Relaxed structures from a DFT study of SiHMe3 adsorbed on dried amorphous SiO2, with strained, exposed Si and 1.4 free OH per nm²

They can include metastable forms and reference structures, such as a clean host or a free molecule. Learned potentials proposed many of the starting structures, and made any amorphous part.

A slab (C3H18O58Si30), relaxed in r2SCAN+rVV10 with the first 34 atoms held:
109
Lattice="12.0481 0 0 -0.1842 12.0409 0 0 0 31" pbc="T T F"
H 6.495 8.504 5
H 1.397 2.37 5.221
H 5.891 4.253 5.189
H 11.44 11.547 5.236
O 0.269 11.591 5.618
O 0.771 2.226 5.933
O 8.161 3.645 6.092
H 10.633 4.226 6.212
Si 6.606 3.958 6.436
Si 6.571 8.685 6.449
Si 0.771 0.764 6.654
O 7.192 10.182 6.744
H 2.94 4.14 6.884
Si 9.444 3.98 7.027
O 5.941 2.668 7.147
O 7.549 7.546 7.092
O 5.076 8.57 7.086
O 2.237 0.405 7.21
O 6.488 5.182 7.481
O 9.145 0.083 7.704
O 11.695 0.874 7.784
O 9.067 5.368 7.81
O 3.884 10.753 7.875
O 9.703 2.679 7.951
Si 7.654 6.183 7.968
Si 7.948 10.878 8
Si 3.326 0.06 8.346
Si 10.2 1.178 8.301
Si 4.285 9.267 8.312
O 8.806 9.659 8.647
O 2.967 8.441 8.835
O 6.863 11.426 9.101
O 5.329 9.28 9.562
O 2.308 11.819 9.685
Si 2.994 4.281 8.362
O 3.07 5.875 8.531
Si 5.355 2.495 8.63
O 4.485 1.14 8.655
O 4.356 3.693 9.015
O 1.765 3.617 9.213
O 7.382 6.416 9.547
O 6.662 2.604 9.569
Si 2.865 7.038 9.605
O 10.416 1.049 9.879
O 1.413 6.793 10.287
Si 9.152 9.515 10.251
O 10.624 10.078 10.584
O 9.191 3.203 10.672
O 4.101 7.118 10.664
Si 7.102 11.612 10.689
Si 7.717 2.531 10.768
Si 1.372 3.291 10.766
O 9.02 7.993 10.779
O 11.819 3.098 10.874
O 8.08 0.956 10.967
Si 10.473 2.219 10.998
Si 7.733 7.028 11.001
Si 5.045 8.424 10.952
O 8.047 10.371 11.081
Si 2.037 0.278 11.164
O 2.11 1.916 11.248
O 6.453 7.89 11.523
O 0.325 11.878 11.463
O 1.768 4.603 11.681
O 5.82 11.817 11.666
Si 1.201 6.142 11.761
Si 11.347 10.698 11.904
O 4.291 9.365 12.019
O 7.022 3.097 12.086
O 8.047 5.906 12.124
O 11.727 6.103 12.334
O 2.824 11.623 12.267
O 10.362 1.49 12.416
O 0.251 9.511 12.493
O 1.943 7.258 12.712
Si 3.605 10.42 13.033
O 10.191 11.184 12.952
Si 6.269 0.042 13.292
Si 9.371 0.486 13.335
Si 1.196 8.552 13.395
O 7.692 11.692 13.453
Si 7.383 2.728 13.627
Si 8.221 5.729 13.739
O 6.17 1.586 13.888
Si 11.384 6.339 13.928
O 2.458 9.535 13.873
O 4.846 11.143 13.887
O 8.71 1.91 14.021
O 9.78 6.096 14.103
O 7.653 4.247 14.223
O 0.056 7.782 14.347
H 6.432 6.826 14.492
O 7.388 6.853 14.56
H 9.607 9.245 14.617
H 9.946 0.306 14.929
H 11.765 4.376 14.898
O 0.1 5.256 14.869
H 0.263 11.036 14.864
H 8.167 9.807 15.463
C 9.244 9.667 15.552
C -0.083 11.177 15.888
Si 10.113 11.241 15.97
H 0.554 0.05 16.275
H 9.426 8.939 16.348
H 0.288 10.337 16.481
C 9.652 0.005 17.516
H 8.57 0.139 17.463
H 10.11 0.98 17.686
H 9.684 11.416 18.383

A slab (C3H18O58Si30), relaxed in r2SCAN+rVV10 with the first 34 atoms held:
109
Lattice="12.0481 0 0 -0.1842 12.0409 0 0 0 31" pbc="T T F"
H 6.495 8.504 5
H 1.397 2.37 5.221
H 5.891 4.253 5.189
H 11.44 11.547 5.236
O 0.269 11.591 5.618
O 0.771 2.226 5.933
O 8.161 3.645 6.092
H 10.633 4.226 6.212
Si 6.606 3.958 6.436
Si 6.571 8.685 6.449
Si 0.771 0.764 6.654
O 7.192 10.182 6.744
H 2.94 4.14 6.884
Si 9.444 3.98 7.027
O 5.941 2.668 7.147
O 7.549 7.546 7.092
O 5.076 8.57 7.086
O 2.237 0.405 7.21
O 6.488 5.182 7.481
O 9.145 0.083 7.704
O 11.695 0.874 7.784
O 9.067 5.368 7.81
O 3.884 10.753 7.875
O 9.703 2.679 7.951
Si 7.654 6.183 7.968
Si 7.948 10.878 8
Si 3.326 0.06 8.346
Si 10.2 1.178 8.301
Si 4.285 9.267 8.312
O 8.806 9.659 8.647
O 2.967 8.441 8.835
O 6.863 11.426 9.101
O 5.329 9.28 9.562
O 2.308 11.819 9.685
Si 2.996 4.282 8.362
O 3.077 5.876 8.53
Si 5.355 2.494 8.631
O 4.486 1.139 8.654
O 4.357 3.692 9.016
O 1.766 3.62 9.213
O 7.383 6.413 9.548
O 6.66 2.6 9.574
Si 2.87 7.037 9.604
O 10.416 1.049 9.879
O 1.418 6.79 10.284
Si 9.151 9.515 10.251
O 10.62 10.084 10.587
O 9.191 3.203 10.666
O 4.106 7.119 10.664
Si 7.099 11.612 10.687
Si 7.718 2.529 10.77
Si 1.373 3.293 10.766
O 9.021 7.994 10.78
O 11.82 3.099 10.873
O 8.082 0.953 10.97
Si 10.474 2.222 10.993
Si 7.732 7.028 11.002
Si 5.046 8.425 10.955
O 8.042 10.369 11.082
Si 2.036 0.279 11.164
O 2.109 1.916 11.246
O 6.462 7.906 11.519
O 0.323 11.88 11.464
O 1.769 4.603 11.682
O 5.813 11.825 11.658
Si 1.204 6.143 11.76
Si 11.346 10.7 11.908
O 4.289 9.369 12.016
O 7.033 3.092 12.094
O 8.046 5.919 12.135
O 11.728 6.103 12.327
O 2.824 11.626 12.266
O 10.355 1.494 12.413
O 0.245 9.511 12.494
O 1.94 7.263 12.709
Si 3.599 10.419 13.033
O 10.184 11.184 12.954
Si 6.257 0.049 13.283
Si 9.366 0.483 13.32
Si 1.193 8.555 13.394
O 7.681 11.688 13.443
Si 7.391 2.724 13.635
Si 8.209 5.721 13.75
O 6.172 1.586 13.893
Si 11.382 6.339 13.919
O 2.45 9.542 13.874
O 4.844 11.145 13.884
O 8.711 1.891 14.034
O 9.775 6.119 14.093
O 7.68 4.234 14.232
O 0.051 7.783 14.344
O 7.265 6.728 14.597
H 7.521 7.653 14.61
H 8.278 9.701 14.727
H 9.969 0.221 14.922
H 11.775 4.366 14.87
O 0.093 5.253 14.861
H 9.947 9.163 15.001
C 9.077 9.625 15.468
Si 9.48 11.315 16.115
H 8.75 8.991 16.298
H 7.36 0.118 16.371
H -0.14 10.997 16.403
C 8.261 0.113 16.987
C 11.096 11.376 17.026
H 8.509 1.148 17.228
H 11.532 0.347 17.345
H 11.044 10.745 17.918
H 7.845 11.633 17.92

A slab (C3H18O58Si30), relaxed in r2SCAN+rVV10 with the first 34 atoms held:
109
Lattice="12.0481 0 0 -0.1842 12.0409 0 0 0 31" pbc="T T F"
H 6.495 8.504 5
H 1.397 2.37 5.221
H 5.891 4.253 5.189
H 11.44 11.547 5.236
O 0.269 11.591 5.618
O 0.771 2.226 5.933
O 8.161 3.645 6.092
H 10.633 4.226 6.212
Si 6.606 3.958 6.436
Si 6.571 8.685 6.449
Si 0.771 0.764 6.654
O 7.192 10.182 6.744
H 2.94 4.14 6.884
Si 9.444 3.98 7.027
O 5.941 2.668 7.147
O 7.549 7.546 7.092
O 5.076 8.57 7.086
O 2.237 0.405 7.21
O 6.488 5.182 7.481
O 9.145 0.083 7.704
O 11.695 0.874 7.784
O 9.067 5.368 7.81
O 3.884 10.753 7.875
O 9.703 2.679 7.951
Si 7.654 6.183 7.968
Si 7.948 10.878 8
Si 3.326 0.06 8.346
Si 10.2 1.178 8.301
Si 4.285 9.267 8.312
O 8.806 9.659 8.647
O 2.967 8.441 8.835
O 6.863 11.426 9.101
O 5.329 9.28 9.562
O 2.308 11.819 9.685
Si 2.994 4.282 8.362
O 3.073 5.876 8.53
Si 5.354 2.495 8.631
O 4.486 1.139 8.655
O 4.356 3.692 9.015
O 1.765 3.619 9.213
O 7.382 6.416 9.547
O 6.66 2.603 9.574
Si 2.869 7.038 9.605
O 10.415 1.048 9.879
Si 9.152 9.516 10.25
O 1.417 6.791 10.287
O 10.623 10.084 10.584
O 9.191 3.202 10.669
O 4.107 7.118 10.662
Si 7.1 11.613 10.688
Si 7.717 2.531 10.771
Si 1.373 3.292 10.766
O 9.022 7.995 10.78
O 11.82 3.095 10.874
O 8.079 0.956 10.97
Si 10.473 2.219 10.996
Si 7.732 7.03 11
Si 5.046 8.424 10.954
O 8.047 10.372 11.082
Si 2.039 0.28 11.164
O 2.111 1.917 11.247
O 6.463 7.907 11.52
O 0.326 11.882 11.464
O 1.767 4.603 11.682
O 5.817 11.819 11.663
Si 1.202 6.142 11.762
Si 11.349 10.7 11.903
O 4.288 9.368 12.015
O 7.031 3.097 12.094
O 8.048 5.918 12.13
O 11.726 6.104 12.33
O 2.824 11.625 12.268
O 10.356 1.488 12.414
O 0.248 9.512 12.492
O 1.94 7.261 12.711
Si 3.602 10.419 13.033
O 10.191 11.183 12.956
Si 6.264 0.044 13.289
Si 9.364 0.482 13.327
Si 1.194 8.553 13.395
O 7.687 11.683 13.449
Si 7.389 2.726 13.635
Si 8.203 5.724 13.746
O 6.173 1.585 13.89
Si 11.376 6.344 13.921
O 2.452 9.54 13.873
O 4.846 11.141 13.886
O 8.711 1.895 14.03
O 9.768 6.126 14.091
O 7.679 4.237 14.232
O 0.049 7.786 14.344
H 7.436 7.67 14.513
H 9.464 9.279 14.526
O 7.249 6.732 14.582
H 9.926 0.274 14.948
H 11.749 4.377 14.891
O 0.08 5.258 14.868
H 0.208 10.958 14.896
C 9.13 9.644 15.497
H 8.056 9.837 15.458
C -0.154 11.049 15.92
Si 10.046 11.185 15.969
H 9.32 8.872 16.247
H 0.323 11.921 16.37
H 0.174 10.161 16.467
H 8.502 0.084 17.459
C 9.392 11.95 17.529
H 10.064 0.861 17.745
H 9.568 11.283 18.377

A slab (C3H18O58Si30), relaxed in r2SCAN+rVV10 with the first 34 atoms held:
109
Lattice="12.0481 0 0 -0.1842 12.0409 0 0 0 31" pbc="T T F"
H 6.495 8.504 5
H 1.397 2.37 5.221
H 5.891 4.253 5.189
H 11.44 11.547 5.236
O 0.269 11.591 5.618
O 0.771 2.226 5.933
O 8.161 3.645 6.092
H 10.633 4.226 6.212
Si 6.606 3.958 6.436
Si 6.571 8.685 6.449
Si 0.771 0.764 6.654
O 7.192 10.182 6.744
H 2.94 4.14 6.884
Si 9.444 3.98 7.027
O 5.941 2.668 7.147
O 7.549 7.546 7.092
O 5.076 8.57 7.086
O 2.237 0.405 7.21
O 6.488 5.182 7.481
O 9.145 0.083 7.704
O 11.695 0.874 7.784
O 9.067 5.368 7.81
O 3.884 10.753 7.875
O 9.703 2.679 7.951
Si 7.654 6.183 7.968
Si 7.948 10.878 8
Si 3.326 0.06 8.346
Si 10.2 1.178 8.301
Si 4.285 9.267 8.312
O 8.806 9.659 8.647
O 2.967 8.441 8.835
O 6.863 11.426 9.101
O 5.329 9.28 9.562
O 2.308 11.819 9.685
Si 2.991 4.283 8.363
O 3.067 5.876 8.535
Si 5.353 2.497 8.63
O 4.485 1.14 8.655
O 4.353 3.693 9.014
O 1.763 3.616 9.215
O 7.378 6.417 9.545
O 6.657 2.61 9.574
Si 2.868 7.039 9.61
O 10.416 1.048 9.877
O 1.419 6.792 10.298
Si 9.157 9.519 10.25
O 10.626 10.083 10.592
O 9.19 3.206 10.668
O 4.109 7.12 10.664
Si 7.104 11.614 10.688
Si 7.714 2.536 10.771
Si 1.372 3.291 10.769
O 9.023 7.996 10.772
O 11.819 3.096 10.881
O 8.076 0.961 10.965
Si 10.47 2.22 10.99
Si 7.735 7.031 10.995
Si 5.048 8.426 10.956
O 8.054 10.377 11.082
Si 2.039 0.276 11.165
O 2.108 1.914 11.25
O 6.466 7.908 11.523
O 0.328 11.875 11.472
O 1.77 4.6 11.686
O 5.831 11.812 11.677
Si 1.208 6.141 11.773
Si 11.351 10.691 11.918
O 4.292 9.369 12.019
O 7.029 3.104 12.093
O 8.055 5.918 12.12
O 11.736 6.097 12.35
O 2.829 11.628 12.271
O 10.356 1.478 12.4
O 0.263 9.504 12.489
O 1.952 7.257 12.721
Si 3.61 10.422 13.039
O 10.204 11.173 12.979
Si 6.282 0.039 13.303
Si 9.382 0.48 13.335
Si 1.204 8.552 13.4
O 7.707 11.684 13.467
Si 7.394 2.73 13.633
Si 8.2 5.728 13.738
O 6.184 1.584 13.893
Si 11.373 6.35 13.937
O 2.458 9.544 13.88
O 4.853 11.143 13.892
O 8.722 1.908 14.019
H 0.91 0.695 14.05
H 0.072 2.239 14.105
O 9.764 6.123 14.095
O 7.687 4.24 14.235
H 7.267 7.667 14.34
O 0.06 7.787 14.35
O 7.227 6.733 14.553
C 0.462 1.429 14.722
H 9.992 0.272 14.915
O 0.063 5.263 14.898
H 11.688 4.406 14.969
H 1.26 1.829 15.356
H 11.687 10.337 15.65
Si 11.21 0.657 15.792
H 9.999 2.68 16.482
C 11.523 11.045 16.465
C 10.451 1.835 17.006
H 0.407 11.127 17.03
H 10.762 10.626 17.124
H 9.672 1.351 17.596
H 11.208 2.22 17.694

A slab (C3H18O58Si30), relaxed in r2SCAN+rVV10 with the first 34 atoms held:
109
Lattice="12.0481 0 0 -0.1842 12.0409 0 0 0 31" pbc="T T F"
H 6.495 8.504 5
H 1.397 2.37 5.221
H 5.891 4.253 5.189
H 11.44 11.547 5.236
O 0.269 11.591 5.618
O 0.771 2.226 5.933
O 8.161 3.645 6.092
H 10.633 4.226 6.212
Si 6.606 3.958 6.436
Si 6.571 8.685 6.449
Si 0.771 0.764 6.654
O 7.192 10.182 6.744
H 2.94 4.14 6.884
Si 9.444 3.98 7.027
O 5.941 2.668 7.147
O 7.549 7.546 7.092
O 5.076 8.57 7.086
O 2.237 0.405 7.21
O 6.488 5.182 7.481
O 9.145 0.083 7.704
O 11.695 0.874 7.784
O 9.067 5.368 7.81
O 3.884 10.753 7.875
O 9.703 2.679 7.951
Si 7.654 6.183 7.968
Si 7.948 10.878 8
Si 3.326 0.06 8.346
Si 10.2 1.178 8.301
Si 4.285 9.267 8.312
O 8.806 9.659 8.647
O 2.967 8.441 8.835
O 6.863 11.426 9.101
O 5.329 9.28 9.562
O 2.308 11.819 9.685
Si 2.924 4.275 8.376
Si 5.339 2.523 8.638
O 3.009 5.868 8.574
O 4.498 1.14 8.661
O 4.289 3.679 9.006
O 1.688 3.615 9.242
O 7.39 6.45 9.537
O 6.606 2.764 9.626
Si 2.866 7.052 9.637
O 10.436 1.025 9.886
Si 9.225 9.545 10.221
O 1.438 6.832 10.375
O 10.751 10.024 10.433
O 9.239 3.214 10.666
O 4.123 7.138 10.676
Si 7.156 11.654 10.668
O 8.061 1.03 10.808
Si 7.734 2.6 10.76
Si 1.342 3.262 10.81
O 9.053 8.039 10.773
O 11.816 2.967 11.047
Si 7.753 7.089 10.972
Si 5.062 8.447 10.959
Si 10.424 2.14 11.061
O 8.19 10.479 11.069
Si 2.087 0.287 11.172
O 2.158 1.918 11.252
O 6.498 7.973 11.501
O 0.375 11.866 11.466
O 1.741 4.582 11.708
O 5.909 11.838 11.691
Si 1.22 6.131 11.824
Si 11.516 10.555 11.763
O 4.333 9.399 12.029
O 8.057 5.979 12.093
O 7.184 3.122 12.159
O 0.492 9.389 12.235
O 2.889 11.656 12.272
O 11.741 6.13 12.383
O 10.112 1.397 12.478
O 2.014 7.164 12.832
O 10.351 10.897 12.845
Si 3.672 10.461 13.049
Si 6.348 0.116 13.303
Si 9.614 0.113 13.39
Si 1.295 8.547 13.365
O 7.789 11.809 13.465
Si 8.131 5.921 13.72
Si 7.342 2.929 13.75
O 6.233 1.655 13.903
Si 11.329 6.466 13.941
O 2.515 9.561 13.871
O 4.922 11.2 13.889
O 9.715 6.267 14.076
O 7.403 4.524 14.2
O 0.053 7.916 14.29
O 7.235 7.047 14.464
H 7.555 7.95 14.451
O 8.626 2.374 14.552
H 10.046 0.249 14.769
H 11.488 2.662 15.022
O 11.921 5.369 14.985
H 0.764 5.512 15.308
C 11.124 2.318 15.993
H 11.464 1.293 16.143
Si 9.272 2.497 16.101
H 9.387 4.962 16.358
H 8.656 0.158 16.697
H 11.595 2.948 16.751
C 8.87 4.145 16.866
H 7.803 4.369 16.882
C 8.476 1.15 17.114
H 7.394 1.297 17.173
H 9.226 4.131 17.901
H 8.864 1.159 18.136

A slab (C3H18O58Si30), relaxed in r2SCAN+rVV10 with the first 34 atoms held:
109
Lattice="12.0481 0 0 -0.1842 12.0409 0 0 0 31" pbc="T T F"
H 6.495 8.504 5
H 1.397 2.37 5.221
H 5.891 4.253 5.189
H 11.44 11.547 5.236
O 0.269 11.591 5.618
O 0.771 2.226 5.933
O 8.161 3.645 6.092
H 10.633 4.226 6.212
Si 6.606 3.958 6.436
Si 6.571 8.685 6.449
Si 0.771 0.764 6.654
O 7.192 10.182 6.744
H 2.94 4.14 6.884
Si 9.444 3.98 7.027
O 5.941 2.668 7.147
O 7.549 7.546 7.092
O 5.076 8.57 7.086
O 2.237 0.405 7.21
O 6.488 5.182 7.481
O 9.145 0.083 7.704
O 11.695 0.874 7.784
O 9.067 5.368 7.81
O 3.884 10.753 7.875
O 9.703 2.679 7.951
Si 7.654 6.183 7.968
Si 7.948 10.878 8
Si 3.326 0.06 8.346
Si 10.2 1.178 8.301
Si 4.285 9.267 8.312
O 8.806 9.659 8.647
O 2.967 8.441 8.835
O 6.863 11.426 9.101
O 5.329 9.28 9.562
O 2.308 11.819 9.685
Si 3.095 4.312 8.329
O 3.165 5.903 8.496
Si 5.375 2.484 8.629
O 4.472 1.151 8.662
O 4.437 3.725 9.017
O 1.875 3.618 9.128
O 6.697 2.549 9.536
O 7.34 6.399 9.545
Si 2.869 7.032 9.583
O 10.438 1.149 9.894
O 1.389 6.749 10.186
Si 9.076 9.457 10.26
O 11.792 3.379 10.457
Si 1.354 3.354 10.635
O 10.531 10.041 10.593
O 9.127 3.243 10.701
O 4.061 7.132 10.686
Si 7.095 11.577 10.72
Si 7.715 2.437 10.755
O 8.955 7.937 10.798
O 8.139 0.885 10.908
Si 10.548 2.45 10.855
Si 7.66 6.971 11.024
Si 4.999 8.441 10.97
Si 1.934 0.299 11.099
O 7.982 10.297 11.118
O 1.935 1.933 11.191
O 0.234 11.851 11.264
O 6.399 7.87 11.549
O 1.76 4.603 11.617
Si 1.143 6.122 11.666
Si 11.314 10.706 11.832
O 5.878 11.762 11.791
O 4.203 9.4 12.008
O 6.933 2.863 12.078
O 7.957 5.822 12.129
O 11.66 6.044 12.207
O 2.609 11.591 12.236
O 10.851 2.006 12.378
O 0.129 9.506 12.484
O 1.836 7.257 12.618
O 10.293 11.454 12.871
Si 3.37 10.384 13.005
Si 10.252 0.933 13.436
Si 1.051 8.493 13.352
Si 7.445 2.408 13.548
Si 5.849 11.878 13.451
O 8.72 1.406 13.671
Si 8.221 5.441 13.707
Si 11.345 6.212 13.818
H 8.777 8.634 13.821
O 2.287 9.469 13.853
O 4.438 11.201 13.927
O 6.223 1.39 14.001
O 9.763 5.907 14.018
O 7.041 10.981 14.03
O 7.931 3.868 14.126
O -0.066 7.679 14.265
H 10.971 1.047 14.711
H 11.924 4.23 14.679
O 0.153 5.148 14.695
O 7.2 6.229 14.677
H 7.189 7.188 14.659
C 8.921 9.059 14.82
H 9.805 9.696 14.756
H 5.558 8.471 14.918
Si 7.443 10.061 15.341
H 9.151 8.248 15.513
C 5.974 8.996 15.783
H 5.171 9.621 16.179
H 6.218 8.25 16.544
H 8.703 11.848 16.496
C 7.873 11.188 16.757
H 7.022 11.815 17.033
H 8.166 10.618 17.642

A slab (C3H18O58Si30), relaxed in r2SCAN+rVV10 with the first 34 atoms held:
109
Lattice="12.0481 0 0 -0.1842 12.0409 0 0 0 31" pbc="T T F"
H 6.495 8.504 5
H 1.397 2.37 5.221
H 5.891 4.253 5.189
H 11.44 11.547 5.236
O 0.269 11.591 5.618
O 0.771 2.226 5.933
O 8.161 3.645 6.092
H 10.633 4.226 6.212
Si 6.606 3.958 6.436
Si 6.571 8.685 6.449
Si 0.771 0.764 6.654
O 7.192 10.182 6.744
H 2.94 4.14 6.884
Si 9.444 3.98 7.027
O 5.941 2.668 7.147
O 7.549 7.546 7.092
O 5.076 8.57 7.086
O 2.237 0.405 7.21
O 6.488 5.182 7.481
O 9.145 0.083 7.704
O 11.695 0.874 7.784
O 9.067 5.368 7.81
O 3.884 10.753 7.875
O 9.703 2.679 7.951
Si 7.654 6.183 7.968
Si 7.948 10.878 8
Si 3.326 0.06 8.346
Si 10.2 1.178 8.301
Si 4.285 9.267 8.312
O 8.806 9.659 8.647
O 2.967 8.441 8.835
O 6.863 11.426 9.101
O 5.329 9.28 9.562
O 2.308 11.819 9.685
Si 3.089 4.318 8.329
O 3.154 5.907 8.506
Si 5.369 2.488 8.627
O 4.471 1.153 8.665
O 4.431 3.729 9.014
O 1.869 3.625 9.128
O 6.691 2.564 9.533
O 7.336 6.405 9.541
Si 2.864 7.037 9.594
O 10.439 1.151 9.893
O 1.387 6.763 10.207
Si 9.096 9.451 10.253
O 11.786 3.39 10.445
Si 1.347 3.362 10.634
O 10.552 10.038 10.58
Si 7.712 2.445 10.745
O 9.123 3.252 10.69
O 4.059 7.137 10.694
Si 7.118 11.57 10.727
Si 10.544 2.458 10.842
O 8.966 7.932 10.788
O 8.138 0.894 10.884
Si 7.664 6.975 11.017
Si 5.002 8.445 10.973
Si 1.938 0.308 11.098
O 8.017 10.3 11.117
O 1.934 1.942 11.186
O 0.239 11.862 11.263
O 6.406 7.877 11.542
O 1.744 4.607 11.625
Si 1.134 6.128 11.683
Si 11.328 10.706 11.823
O 5.956 11.716 11.867
O 4.205 9.411 12.003
O 6.931 2.855 12.074
O 7.962 5.81 12.105
O 11.649 6.059 12.226
O 2.62 11.607 12.236
O 10.851 2.012 12.361
O 0.154 9.507 12.458
O 1.834 7.25 12.646
O 10.309 11.445 12.872
Si 3.377 10.396 13.004
Si 10.27 0.933 13.421
Si 1.057 8.506 13.355
Si 7.467 2.404 13.535
Si 5.874 11.873 13.518
O 8.726 1.378 13.647
Si 8.211 5.446 13.686
Si 11.314 6.257 13.83
O 2.293 9.482 13.854
O 4.441 11.204 13.937
O 6.236 1.409 14.017
O 9.719 6.009 14.024
O 7.994 3.856 14.094
O -0.082 7.719 14.269
O 7.015 11.011 14.26
O 7.121 6.165 14.629
H 11.012 1.087 14.675
H 11.85 4.27 14.709
O 0.086 5.186 14.731
H 7.171 7.111 14.783
H 8.18 8.518 15.506
H 6.408 8.478 15.814
H 9.746 11.099 15.768
Si 7.296 10.763 15.881
C 7.362 8.922 16.111
H 9.125 0.54 16.31
C 8.93 11.492 16.378
H 6.008 0.536 16.73
H 4.957 11.043 16.662
C 5.92 11.502 16.895
H 7.551 8.63 17.146
H 9.146 11.226 17.417
H 6.118 11.348 17.959
